Relaxed crystal structures

Cu3ScO6 (Cmmm), relaxed in HSE06:
{"group": "Cmmm", "cell": {"a": 6.75, "b": 9.542, "c": 3.127}, "sites": [["Cu", "2a", 0, 0, 0], ["Cu", "4f", 0.25, 0.25, 0.5], ["Sc", "2b", 0.5, 0, 0], ["O", "4j", 0, 0.3524, 0.5], ["O", "8p", 0.197, 0.1263, 0]]}

ScCrTeO6 (P-31c), relaxed in HSE06:
{"group": "P-31c", "cell": {"a": 5.038, "c": 9.117}, "sites": [["Sc", "2b", 0, 0, 0], ["Cr", "2c", "1/3", "2/3", 0.25], ["Te", "2d", "2/3", "1/3", 0.25], ["O", "12i", 0.009, 0.3543, 0.635]]}

ScCrTeO6 (P321), relaxed in HSE06:
{"group": "P321", "cell": {"a": 8.599, "c": 4.673}, "sites": [["Sc", "3e", 0.3638, 0, 0], ["Cr", "3f", 0.6947, 0, 0.5], ["Te", "1a", 0, 0, 0], ["Te", "2d", "1/3", "2/3", 0.5036], ["O", "6g", 0.1146, 0.9004, 0.7739], ["O", "6g", 0.4142, 0.5348, 0.728], ["O", "6g", 0.2273, 0.7764, 0.2825]]}

ScCr(BO3)2 (R-3), relaxed in HSE06:
{"group": "R-3", "cell": {"a": 4.657, "c": 14.864}, "sites": [["Sc", "3a", 0, 0, 0], ["Cr", "3b", 0, 0, 0.5], ["B", "6c", 0, 0, 0.2445], ["O", "18f", 0.0127, 0.301, 0.2464]]}
